Relaxed surfaces of BiLiCs2O3 (P21/m)

Miller indices refer to the conventional cell with roughly a = 7.8 Å, b = 6.2 Å, c = 8.9 Å, beta = 124.3°. A slab's termination, or an adsorbate's site, needn't be the most stable one. Unless it was free, the lattice is the bulk crystal's, which may come from another functional.

A (100) slab (4 Bi, 8 Cs, 4 Li and 12 O atoms), relaxed in r2SCAN:
28
Lattice="6.2445 0 0 0 8.8397 0 0 0 26.323" pbc="T T F"
Cs 4.683 8.426 8.275
Bi 1.561 1.922 8.42
Cs 4.683 4.406 8.543
O 1.561 8.735 8.472
Li 1.561 7.152 9.45
O 0.025 2.259 9.755
O 3.097 2.259 9.755
O 3.17 6.492 10.17
O 6.197 6.492 10.17
Li 4.683 1.561 10.507
Cs 1.561 4.307 11.462
Bi 4.683 6.81 11.52
O 4.683 0.02 11.605
Cs 1.561 0.345 11.645
Cs 4.683 4.006 14.678
O 1.561 4.331 14.718
Bi 1.561 6.38 14.803
Cs 4.683 0.045 14.861
Li 1.561 2.79 15.816
O 0.048 6.699 16.153
O 3.074 6.699 16.153
O 3.148 2.092 16.568
O 6.219 2.092 16.568
Li 4.683 6.039 16.873
Cs 1.561 8.785 17.78
Bi 4.683 2.429 17.903
O 4.683 4.456 17.851
Cs 1.561 4.765 18.048

A (10-1) slab (4 Bi, 8 Cs, 4 Li and 12 O atoms), relaxed in r2SCAN:
28
Lattice="6.2445 0 0 0 7.8037 0 0 0 29.2362" pbc="T T F"
Cs 1.561 4.46 8.363
Cs 4.683 1.248 9.542
O 0.009 6.516 9.598
O 3.113 6.516 9.598
Li 1.561 7.592 9.605
O 1.561 1.684 9.815
Bi 4.683 5.489 10.428
Bi 1.561 2.459 11.719
O 4.683 6.313 12.305
Li 4.683 0.407 12.544
Cs 1.561 6.591 12.546
O 0.035 1.407 12.6
O 3.087 1.407 12.6
Cs 4.683 3.657 13.838
Cs 1.561 1.428 15.399
O 3.157 3.677 16.636
O 6.21 3.677 16.636
Li 1.561 4.678 16.692
Cs 4.683 6.297 16.69
O 1.561 6.575 16.931
Bi 4.683 2.626 17.517
Bi 1.561 7.399 18.808
O 4.683 3.4 19.421
Li 4.683 5.296 19.631
O 3.132 6.372 19.638
O 6.235 6.372 19.638
Cs 1.561 3.837 19.694
Cs 4.683 0.625 20.873

A (20-1) slab (6 Bi, 12 Cs, 6 Li and 18 O atoms), relaxed in r2SCAN:
42
Lattice="6.2445 0 0 0 14.7782 0 0 0 27.5407" pbc="T T F"
Cs 4.683 0.039 8.104
O 1.561 0.494 8.551
Li 1.561 13.471 8.909
Bi 1.561 2.356 9.339
Cs 1.561 10.204 9.329
O 3.126 12.542 9.366
O 6.241 12.542 9.366
Cs 4.683 4.561 10.55
O 0.026 2.144 10.707
O 3.096 2.144 10.707
Bi 4.683 12.272 10.666
Li 4.683 1.153 11.056
O 4.683 14.102 11.6
Cs 1.561 14.421 11.732
Cs 4.683 8.418 12.097
O 1.561 8.732 12.12
Li 1.561 6.857 12.526
O 3.163 5.948 12.945
O 6.204 5.948 12.945
Cs 1.561 3.332 13.068
Bi 1.561 10.431 13.282
Bi 4.683 5.514 14.258
Cs 4.683 12.613 14.473
O 0.04 9.997 14.596
O 3.082 9.997 14.596
Li 4.683 9.088 15.015
O 4.683 7.213 15.421
Cs 1.561 7.527 15.444
Cs 4.683 1.524 15.809
O 1.561 1.843 15.941
Li 1.561 0.014 16.485
O 3.148 13.801 16.834
O 6.219 13.801 16.834
Bi 1.561 3.673 16.874
Cs 1.561 11.384 16.991
O 0.003 3.403 18.175
O 3.119 3.403 18.175
Cs 4.683 5.741 18.212
Bi 4.683 13.589 18.201
Li 4.683 2.474 18.632
O 4.683 0.672 18.99
Cs 1.561 1.127 19.437

A (101) slab (6 Bi, 12 Cs, 6 Li and 18 O atoms), relaxed in r2SCAN:
42
Lattice="6.2445 0 0 0 14.6542 0 0 0 28.5576" pbc="T T F"
Bi 1.561 1.292 8.37
Cs 4.683 13.782 9.12
O 1.561 14.111 9.266
O 0.086 2.179 9.507
O 3.036 2.179 9.507
Cs 1.561 4.572 9.78
Li 4.683 1.856 10.299
Li 1.561 13.008 10.747
Cs 4.683 10.11 11.147
O 3.171 12.615 11.677
O 6.196 12.615 11.677
O 4.683 0.753 11.925
Cs 1.561 1.14 11.903
Bi 1.561 7.801 12.048
O 1.561 5.823 12.603
Bi 4.683 13.526 12.734
Cs 4.683 5.562 12.814
O 0.028 8.514 13.207
O 3.094 8.514 13.207
Cs 1.561 11.261 13.772
Li 4.683 8.29 14.192
Li 1.561 5.104 14.365
Cs 4.683 2.134 14.785
O 3.15 4.881 15.351
O 6.217 4.881 15.351
Cs 1.561 7.832 15.744
Bi 1.561 14.523 15.823
O 4.683 7.572 15.955
Bi 4.683 5.593 16.509
O 1.561 12.642 16.633
Cs 4.683 12.255 16.655
O 0.048 0.78 16.88
O 3.074 0.78 16.88
Cs 1.561 3.284 17.411
Li 4.683 0.387 17.81
Li 1.561 11.539 18.259
Cs 4.683 8.822 18.777
O 3.209 11.215 19.051
O 6.158 11.215 19.051
O 4.683 13.938 19.292
Cs 1.561 14.267 19.437
Bi 4.683 12.102 20.188
